Relaxed structures from a DFT study of Cr on Mg's site in MgO (Fm-3m)

They can include metastable forms and reference structures, such as a clean host or a free molecule. Learned potentials proposed many of the starting structures, and made any amorphous part.

A periodic cell (CrMg79O80, net moment 4 μB), relaxed in DD-r2SCAN (33.3% exact exchange):
160
Lattice="4.1658 8.3316 -8.3316 8.3316 8.3316 4.1658 8.3316 -8.3316 4.1658" pbc="T T T"
Mg 4.165 6.222 -6.258
O 6.244 6.245 -6.252
Mg 6.25 8.332 -6.245
O 8.335 2.085 -4.164
Mg 10.424 2.109 -4.165
O 2.082 4.166 -4.165
Mg 4.165 4.161 -4.164
O 6.249 4.164 -4.165
Mg 8.329 4.171 -4.165
O 10.402 4.19 -4.165
O 4.166 6.247 -4.17
Mg 6.245 6.247 -4.167
O 8.324 6.254 -4.167
Mg 10.407 6.257 -4.166
O 6.245 8.332 -4.168
Mg 8.326 8.332 -4.165
O 10.41 8.332 -4.166
O 8.324 10.409 -4.167
Mg 10.407 10.406 -4.166
O 10.402 12.473 -4.165
Mg 6.248 0 -2.082
O 8.334 0 -2.086
Mg 10.411 0 -2.08
O 12.497 0 -2.08
O 2.078 2.086 -2.078
Mg 4.163 2.084 -2.079
O 6.248 2.082 -2.082
Mg 8.333 2.084 -2.085
O 10.418 2.086 -2.086
Mg 12.497 2.109 -2.093
O 14.576 2.086 -2.086
O 4.166 4.167 -2.083
Mg 6.248 4.166 -2.082
O 8.33 4.167 -2.082
Mg 10.414 4.175 -2.082
O 12.497 4.19 -2.07
Mg 14.58 4.175 -2.082
O 6.248 6.249 -2.082
Mg 8.329 6.25 -2.081
Mg 16.666 6.248 -2.079
O 10.41 6.255 -2.079
Mg 12.496 6.257 -2.076
O 14.583 6.255 -2.079
Mg 6.248 8.332 -2.082
O 8.328 8.332 -2.081
Mg 10.411 8.332 -2.08
O 12.496 8.332 -2.078
Mg 14.582 8.332 -2.08
O 16.667 8.332 -2.079
Mg 8.329 10.414 -2.081
O 10.41 10.408 -2.079
Mg 12.496 10.406 -2.076
O 14.583 10.408 -2.079
Mg 16.666 10.415 -2.079
Mg 10.414 12.488 -2.082
O 12.497 12.473 -2.07
Mg 14.58 12.488 -2.082
Mg 6.247 -2.082 -0.002
O 8.332 -2.078 -0.006
Mg 10.417 -2.084 -0.003
Cr -0.001 0 0
O 2.085 0 0
Mg 4.165 0 0
O 6.246 0 -0.002
Mg 8.331 0 -0.004
O 10.417 0 -0.004
Mg 12.497 0 0.001
Mg 2.072 2.109 0
O 4.161 2.085 0
Mg 6.247 2.082 -0.002
O 8.332 2.078 -0.006
Mg 10.417 2.083 -0.003
O 12.498 2.085 -0.004
Mg 14.577 2.084 -0.001
Mg 4.167 4.171 0.001
O 6.247 4.164 0
Mg 8.331 4.161 -0.001
O 10.414 4.166 0.001
Mg 12.497 4.171 0.002
O 14.58 4.167 0.001
Mg 16.661 4.161 0
Mg 6.251 6.247 0.002
O 8.33 6.247 0.005
Mg 10.411 6.248 0.004
Mg 14.581 6.25 0.003
O 16.667 6.247 0.001
Mg 18.756 6.222 0.001
O 12.495 6.254 0.007
Mg 8.33 8.332 0
O 10.411 8.332 0.005
Mg 12.497 8.332 0.005
O 14.581 8.332 0.003
Mg 16.662 8.332 0.001
O 18.743 8.332 0.001
Mg 10.411 10.415 0.004
O 12.495 10.409 0.007
Mg 14.581 10.413 0.003
O 4.165 -4.166 2.083
Mg 6.248 -4.156 2.083
Mg 10.414 -4.156 2.083
O 8.331 -4.142 2.071
Mg 4.162 -2.084 2.08
O 6.245 -2.076 2.08
Mg 8.331 -2.074 2.077
O 10.417 -2.076 2.08
Mg 12.499 -2.082 2.082
O 4.16 0 2.08
Mg 6.245 0 2.081
O 8.331 0 2.079
Mg 10.417 0 2.081
O 12.5 0 2.082
Mg 4.162 2.083 2.08
O 6.245 2.076 2.08
Mg 8.331 2.074 2.077
O 10.417 2.076 2.08
Mg 12.499 2.082 2.082
O 14.58 2.082 2.083
O 8.331 4.142 2.071
O 4.165 4.166 2.083
Mg 6.248 4.156 2.083
Mg 10.414 4.156 2.083
O 12.497 4.164 2.083
Mg 14.58 4.166 2.083
O 16.662 4.164 2.084
O 6.252 6.245 2.087
Mg 8.331 6.222 2.094
O 10.41 6.245 2.088
Mg 12.495 6.247 2.086
O 14.58 6.249 2.083
Mg 16.664 6.247 2.08
O 18.749 6.245 2.079
O 8.331 8.332 2.081
Mg 10.417 8.332 2.081
O 12.494 8.332 2.087
O 8.331 -6.109 4.166
Mg 8.331 -4.12 4.166
O 10.426 -4.142 4.166
O 8.331 -2.069 4.166
Mg 10.421 -2.074 4.167
O 12.503 -2.078 4.168
Mg 8.331 0 4.166
O 10.418 0 4.167
Mg 12.501 0 4.167
O 14.583 0 4.169
O 8.331 2.069 4.166
Mg 10.421 2.074 4.167
O 12.503 2.078 4.168
Mg 14.583 2.084 4.168
O 16.662 2.085 4.171
Mg 8.331 4.12 4.166
O 10.426 4.142 4.166
Mg 12.498 4.161 4.166
O 14.579 4.167 4.166
Mg 16.663 4.171 4.165
O 8.331 6.109 4.166
Mg 10.404 6.222 4.166
O 12.492 6.247 4.166
Mg 14.577 0 6.246
O 14.584 2.086 6.253
Mg 16.662 2.109 6.259

A periodic cell (CrMg79O80, charge +2, net moment 2 μB), relaxed in r2SCAN:
160
Lattice="4.2038 8.4076 -8.4076 8.4076 8.4076 4.2038 8.4076 -8.4076 4.2038" pbc="T T T"
Mg 4.203 6.287 -6.271
O 6.292 6.317 -6.322
Mg 6.323 8.408 -6.272
O 8.42 2.082 -4.203
Mg 10.476 2.135 -4.204
O 2.101 4.204 -4.203
Mg 4.202 4.201 -4.198
O 6.303 4.204 -4.207
Mg 8.401 4.209 -4.204
O 10.529 4.19 -4.205
O 4.203 6.318 -4.21
Mg 6.308 6.302 -4.197
O 8.405 6.305 -4.211
Mg 10.506 6.315 -4.205
O 6.29 8.408 -4.213
Mg 8.41 8.408 -4.204
O 10.504 8.408 -4.21
O 8.405 10.51 -4.211
Mg 10.506 10.5 -4.205
O 10.529 12.625 -4.205
O 12.611 0 -2.204
Mg 6.305 0 -2.101
O 8.425 0 -2.123
Mg 10.493 0 -2.067
O 2.088 2.09 -2.085
Mg 4.206 2.105 -2.105
O 6.305 2.099 -2.101
Mg 8.404 2.105 -2.098
O 10.522 2.09 -2.118
Mg 12.611 2.12 -2.067
O 14.7 2.09 -2.118
O 4.2 4.201 -2.097
Mg 6.305 4.203 -2.101
O 8.41 4.201 -2.106
Mg 10.507 4.209 -2.099
O 12.61 4.189 -2.121
Mg 14.714 4.209 -2.097
O 6.305 6.306 -2.101
Mg 8.407 6.303 -2.109
O 10.507 6.304 -2.104
Mg 12.608 6.314 -2.099
O 14.711 6.305 -2.099
Mg 6.305 8.408 -2.101
O 8.404 8.408 -2.112
Mg 10.509 8.408 -2.111
O 12.605 8.408 -2.098
Mg 14.703 8.408 -2.104
O 16.83 8.408 -2.078
Mg 8.407 10.512 -2.109
O 10.507 10.511 -2.104
Mg 12.608 10.501 -2.099
O 14.711 10.51 -2.099
Mg 10.507 12.606 -2.099
O 12.61 12.626 -2.121
Mg 14.713 12.606 -2.097
Mg 6.315 -2.105 0
O 8.414 -2.102 -0.002
Mg 10.507 -2.105 0.008
Cr -0.001 0 0
O 1.931 0 0.001
Mg 4.268 0 0.001
O 6.319 0 -0.004
Mg 8.41 0 0.005
O 10.526 0 -0.007
Mg 12.611 0 0.049
Mg 2.134 2.135 0.001
O 4.19 2.082 0.001
Mg 6.315 2.105 0
O 8.414 2.102 -0.002
Mg 10.507 2.105 0.008
O 12.611 2.089 -0.006
Mg 14.715 2.106 0.007
Mg 4.209 4.209 0.001
O 6.308 4.204 0.004
Mg 8.408 4.201 -0.005
O 10.509 4.204 0
Mg 12.609 4.207 0.006
O 14.71 4.204 -0.003
Mg 16.809 4.199 -0.001
Mg 6.303 6.302 -0.006
O 8.407 6.318 0.007
Mg 10.51 6.302 -0.008
O 12.603 6.305 0.003
Mg 14.703 6.302 0.001
O 16.828 6.326 0
Mg 18.884 6.272 0
Mg 8.407 8.408 -0.048
O 10.492 8.408 0.008
Mg 12.607 8.408 -0.004
O 14.699 8.408 0.005
Mg 16.75 8.408 0
O 19.087 8.408 0
Mg 10.51 10.513 -0.008
O 12.603 10.51 0.003
Mg 14.703 10.513 0.001
O 4.203 -4.204 2.102
Mg 6.304 -4.198 2.098
O 8.408 -4.219 2.122
Mg 10.511 -4.199 2.1
Mg 4.208 -2.104 2.105
O 6.306 -2.102 2.1
Mg 8.41 -2.094 2.1
O 10.511 -2.103 2.105
Mg 12.611 -2.104 2.11
O 4.188 0 2.079
Mg 6.315 0 2.105
O 8.413 0 2.099
Mg 10.508 0 2.111
O 12.614 0 2.113
Mg 4.208 2.104 2.105
O 6.306 2.102 2.1
Mg 8.41 2.094 2.1
O 10.511 2.103 2.105
Mg 12.611 2.105 2.11
O 14.713 2.102 2.102
O 4.203 4.204 2.102
Mg 6.304 4.198 2.098
O 8.408 4.219 2.122
Mg 10.511 4.199 2.1
O 12.607 4.206 2.107
Mg 14.713 4.205 2.102
O 16.818 4.206 2.098
O 6.318 6.317 2.119
Mg 8.407 6.287 2.068
O 10.496 6.318 2.119
Mg 12.614 6.303 2.099
O 14.713 6.309 2.102
Mg 16.812 6.303 2.106
O 18.93 6.318 2.086
Mg 10.525 8.408 2.068
O 12.593 8.408 2.123
O 8.407 8.408 2.205
O 8.407 -6.476 4.204
O 10.489 -4.218 4.206
Mg 8.407 -4.138 4.204
O 8.407 -2.092 4.204
Mg 10.512 -2.093 4.206
O 12.613 -2.102 4.212
Mg 8.407 0 4.204
O 10.514 0 4.211
Mg 12.608 0 4.205
O 14.727 0 4.214
O 8.407 2.092 4.204
Mg 10.512 2.093 4.206
O 12.613 2.103 4.212
Mg 14.71 2.106 4.198
O 16.814 2.089 4.211
Mg 8.407 4.138 4.204
O 10.489 4.218 4.206
Mg 12.616 4.199 4.205
O 14.715 4.204 4.207
Mg 16.816 4.207 4.199
Mg 10.542 6.272 4.204
O 12.597 6.326 4.204
O 8.407 6.476 4.204
Mg 12.606 -2.104 6.303
Mg 14.695 0 6.272
Mg 12.606 2.104 6.303
O 14.725 2.09 6.323
Mg 16.815 2.12 6.271

A periodic cell (CrMg79O80, charge +1, net moment 3 μB), relaxed in r2SCAN:
160
Lattice="4.2038 8.4076 -8.4076 8.4076 8.4076 4.2038 8.4076 -8.4076 4.2038" pbc="T T T"
O 8.406 4.204 -6.305
Mg 4.203 6.291 -6.29
O 6.298 6.311 -6.311
Mg 8.409 6.304 -6.303
Mg 6.319 8.408 -6.29
Mg 8.409 10.511 -6.303
Cr 12.61 0 -4.203
O 12.61 2.029 -4.203
O 8.413 2.093 -4.203
Mg 10.494 2.117 -4.203
Mg 4.202 4.202 -4.201
O 6.303 4.204 -4.204
Mg 8.404 4.206 -4.203
O 10.518 4.197 -4.203
Mg 12.61 4.229 -4.203
O 4.203 6.315 -4.21
Mg 6.306 6.303 -4.201
O 8.406 6.306 -4.206
Mg 10.508 6.309 -4.204
O 12.61 6.308 -4.203
O 6.294 8.408 -4.211
Mg 8.409 8.408 -4.203
O 10.506 8.408 -4.206
Mg 12.61 8.408 -4.203
O 8.406 10.509 -4.206
Mg 10.508 10.506 -4.204
O 12.61 10.507 -4.203
O 10.518 12.619 -4.203
Mg 12.61 12.586 -4.203
O 12.61 14.786 -4.203
O 12.61 0 -2.174
Mg 6.304 0 -2.101
O 8.415 0 -2.111
Mg 10.494 0 -2.086
O 2.094 2.096 -2.095
Mg 4.204 2.104 -2.103
O 6.304 2.101 -2.101
Mg 8.404 2.104 -2.099
O 10.515 2.096 -2.107
Mg 12.61 2.117 -2.086
O 14.706 2.096 -2.107
O 4.201 4.204 -2.1
Mg 6.304 4.204 -2.101
O 8.408 4.204 -2.102
Mg 10.506 4.207 -2.099
O 12.61 4.197 -2.11
Mg 14.713 4.207 -2.099
O 16.814 4.204 -2.101
O 6.304 6.307 -2.101
Mg 8.406 6.305 -2.104
O 10.507 6.305 -2.101
Mg 12.609 6.309 -2.1
O 14.712 6.306 -2.1
Mg 16.811 6.304 -2.102
O 8.404 8.408 -2.105
Mg 10.509 8.408 -2.105
O 12.607 8.408 -2.099
Mg 14.708 8.408 -2.101
O 16.821 8.408 -2.089
Mg 8.406 10.511 -2.104
O 10.507 10.51 -2.101
Mg 12.609 10.506 -2.1
O 14.712 10.51 -2.1
Mg 16.811 10.511 -2.102
Mg 10.506 12.609 -2.099
O 12.61 12.619 -2.11
Mg 14.713 12.609 -2.099
O 10.508 -4.204 0.001
Mg 6.308 -2.103 0.001
O 8.41 -2.102 0
Mg 10.507 -2.104 0.004
O 2.027 0 0.001
Mg 4.227 0 0.001
O 6.309 0 -0.001
Mg 8.407 0 0.003
O 10.52 0 -0.006
Mg 12.61 0 0.026
Mg 2.115 2.117 0.001
O 4.195 2.093 0.001
Mg 6.308 2.103 0.001
O 8.41 2.102 0
Mg 10.507 2.104 0.004
O 12.61 2.093 -0.006
Mg 14.714 2.104 0.003
Mg 4.205 4.206 0.001
O 6.306 4.204 0.002
Mg 8.407 4.202 -0.001
O 10.508 4.204 0.001
Mg 12.61 4.206 0.003
O 14.711 4.204 0
Mg 16.812 4.202 0.001
Mg 6.303 6.303 -0.001
O 8.406 6.315 0.008
Mg 10.51 6.304 -0.002
O 12.607 6.306 0.002
Mg 14.708 6.305 0.001
O 16.821 6.315 0.001
Mg 18.901 6.291 0.001
Mg 8.406 8.408 -0.023
O 10.497 8.408 0.008
Mg 12.61 8.408 -0.001
O 14.707 8.408 0.003
Mg 16.789 8.408 0.001
O 18.989 8.408 0.001
Mg 10.51 10.511 -0.002
O 12.607 10.509 0.002
Mg 14.708 10.511 0.001
Mg 6.303 -4.201 2.101
O 8.407 -4.211 2.112
Mg 10.51 -4.201 2.101
O 6.305 -2.102 2.102
Mg 8.407 -2.098 2.102
O 10.51 -2.102 2.103
Mg 12.61 -2.103 2.106
O 4.195 0 2.091
Mg 6.309 0 2.103
O 8.41 0 2.101
Mg 10.508 0 2.107
O 12.612 0 2.107
Mg 14.712 0 2.103
O 6.305 2.102 2.102
Mg 8.407 2.098 2.102
O 10.51 2.102 2.103
Mg 12.61 2.103 2.106
O 14.712 2.101 2.103
Mg 6.303 4.201 2.101
O 8.407 4.211 2.112
Mg 10.51 4.201 2.101
O 12.609 4.204 2.104
Mg 14.712 4.204 2.103
O 16.815 4.204 2.102
O 6.31 6.311 2.109
Mg 8.406 6.291 2.088
O 10.502 6.311 2.109
Mg 12.612 6.303 2.101
O 14.712 6.307 2.103
Mg 16.812 6.303 2.105
O 18.922 6.311 2.097
Mg 10.522 8.408 2.088
O 12.602 8.408 2.113
O 8.406 8.408 2.176
O 10.499 -4.211 4.205
Mg 10.509 -2.098 4.206
O 12.611 -2.102 4.208
O 10.51 0 4.208
Mg 12.608 0 4.205
O 14.722 0 4.213
Mg 10.509 2.098 4.206
O 12.611 2.102 4.208
Mg 14.71 2.104 4.203
O 16.814 2.093 4.212
O 10.499 4.211 4.205
Mg 12.612 4.202 4.205
O 14.713 4.204 4.206
Mg 16.814 4.206 4.203
Mg 10.523 6.291 4.205
O 12.603 6.315 4.205
Mg 14.697 0 6.293
O 14.718 2.096 6.313
Mg 16.814 2.117 6.292

A periodic cell (CrMg79O80, net moment 4 μB), relaxed in r2SCAN:
160
Lattice="4.2038 8.4076 -8.4076 8.4076 8.4076 4.2038 8.4076 -8.4076 4.2038" pbc="T T T"
O 8.406 4.204 -6.305
Mg 4.203 6.278 -6.32
O 6.3 6.302 -6.309
Mg 6.304 8.408 -6.305
Cr 12.61 0 -4.203
O 8.413 2.103 -4.202
Mg 10.524 2.129 -4.202
O 12.61 2.253 -4.203
Mg 4.202 4.199 -4.202
O 6.306 4.202 -4.202
Mg 8.405 4.209 -4.203
O 10.495 4.23 -4.202
Mg 12.61 4.255 -4.203
O 4.204 6.305 -4.209
Mg 6.301 6.304 -4.206
O 8.399 6.312 -4.205
Mg 10.5 6.315 -4.203
O 12.61 6.322 -4.203
O 6.299 8.408 -4.208
Mg 8.4 8.408 -4.204
O 10.503 8.408 -4.204
Mg 12.61 8.408 -4.203
O 8.399 10.504 -4.205
Mg 10.5 10.5 -4.203
O 12.61 10.493 -4.203
O 10.495 12.585 -4.202
Mg 12.61 12.56 -4.203
O 12.61 14.562 -4.203
Mg 6.304 0 -2.101
O 8.411 0 -2.106
Mg 10.508 0 -2.102
O 12.61 0 -2.11
O 2.096 2.106 -2.096
Mg 4.2 2.104 -2.097
O 6.304 2.101 -2.101
Mg 8.409 2.104 -2.104
O 10.513 2.106 -2.106
Mg 12.61 2.129 -2.117
O 14.707 2.106 -2.106
O 4.203 4.206 -2.102
Mg 6.304 4.204 -2.101
O 8.406 4.206 -2.1
Mg 10.508 4.215 -2.101
O 12.61 4.23 -2.088
Mg 14.712 4.215 -2.101
O 16.814 4.204 -2.101
O 6.304 6.306 -2.101
Mg 8.403 6.307 -2.099
O 10.504 6.313 -2.097
Mg 12.609 6.315 -2.093
O 14.716 6.313 -2.097
Mg 16.819 6.305 -2.097
O 8.403 8.408 -2.099
Mg 10.505 8.408 -2.098
O 12.609 8.408 -2.096
Mg 14.715 8.408 -2.097
O 16.821 8.408 -2.096
Mg 8.403 10.508 -2.099
O 10.504 10.502 -2.097
Mg 12.609 10.5 -2.093
O 14.716 10.502 -2.097
Mg 16.819 10.51 -2.097
Mg 10.508 12.601 -2.101
O 12.61 12.585 -2.088
Mg 14.712 12.601 -2.101
O 10.508 -4.204 0.001
Mg 6.303 -2.101 -0.002
O 8.408 -2.096 -0.007
Mg 10.512 -2.102 -0.004
O 2.094 0 0.001
Mg 4.203 0 0
O 6.303 0 -0.003
Mg 8.408 0 -0.005
O 10.513 0 -0.006
Mg 12.611 0 0.001
Mg 2.085 2.129 0.001
O 4.196 2.103 0
Mg 6.303 2.101 -0.002
O 8.408 2.096 -0.007
Mg 10.512 2.102 -0.004
O 12.611 2.102 -0.006
Mg 14.709 2.104 -0.002
Mg 4.204 4.209 0.001
O 6.303 4.202 0
Mg 8.406 4.199 0
O 10.508 4.204 0.001
Mg 12.61 4.209 0.002
O 14.713 4.206 0.002
Mg 16.813 4.199 0.001
Mg 6.308 6.304 0.004
O 8.405 6.305 0.008
Mg 10.504 6.305 0.006
O 12.608 6.311 0.009
Mg 14.713 6.307 0.004
O 16.82 6.305 0.002
Mg 18.931 6.278 0.001
Mg 8.405 8.408 0.001
O 10.503 8.408 0.008
Mg 12.609 8.408 0.007
O 14.714 8.408 0.005
Mg 16.814 8.408 0.002
O 18.922 8.408 0.001
Mg 10.504 10.51 0.006
O 12.608 10.504 0.009
Mg 14.713 10.508 0.004
Mg 6.304 -4.193 2.103
O 8.406 -4.177 2.09
Mg 10.508 -4.193 2.103
Mg 4.198 -2.103 2.099
O 6.301 -2.094 2.099
Mg 8.407 -2.092 2.095
O 10.512 -2.094 2.099
Mg 12.613 -2.101 2.102
O 4.196 0 2.098
Mg 6.301 0 2.099
O 8.407 0 2.098
Mg 10.512 0 2.1
O 12.614 0 2.101
Mg 14.712 0 2.103
Mg 4.198 2.102 2.099
O 6.301 2.094 2.099
Mg 8.407 2.092 2.095
O 10.512 2.094 2.099
Mg 12.613 2.101 2.102
O 14.712 2.101 2.103
Mg 6.304 4.193 2.103
O 8.406 4.177 2.09
Mg 10.508 4.193 2.103
O 12.611 4.202 2.102
Mg 14.712 4.204 2.103
O 16.813 4.202 2.104
O 6.309 6.302 2.108
Mg 8.406 6.278 2.119
O 10.504 6.302 2.108
Mg 12.607 6.304 2.106
O 14.712 6.306 2.103
Mg 16.817 6.304 2.099
O 18.921 6.302 2.098
O 8.406 8.408 2.112
Mg 10.509 8.408 2.104
O 12.606 8.408 2.108
O 10.521 -4.177 4.205
Mg 10.516 -2.092 4.206
O 12.618 -2.096 4.207
O 10.513 0 4.206
Mg 12.616 0 4.206
O 14.717 0 4.21
Mg 10.516 2.092 4.205
O 12.618 2.096 4.207
Mg 14.715 2.104 4.208
O 16.813 2.102 4.212
O 10.521 4.177 4.205
Mg 12.611 4.199 4.205
O 14.711 4.206 4.204
Mg 16.814 4.209 4.204
Mg 10.493 6.278 4.205
O 12.604 6.305 4.204
Mg 14.712 0 6.307
O 14.717 2.106 6.312
Mg 16.814 2.129 6.323
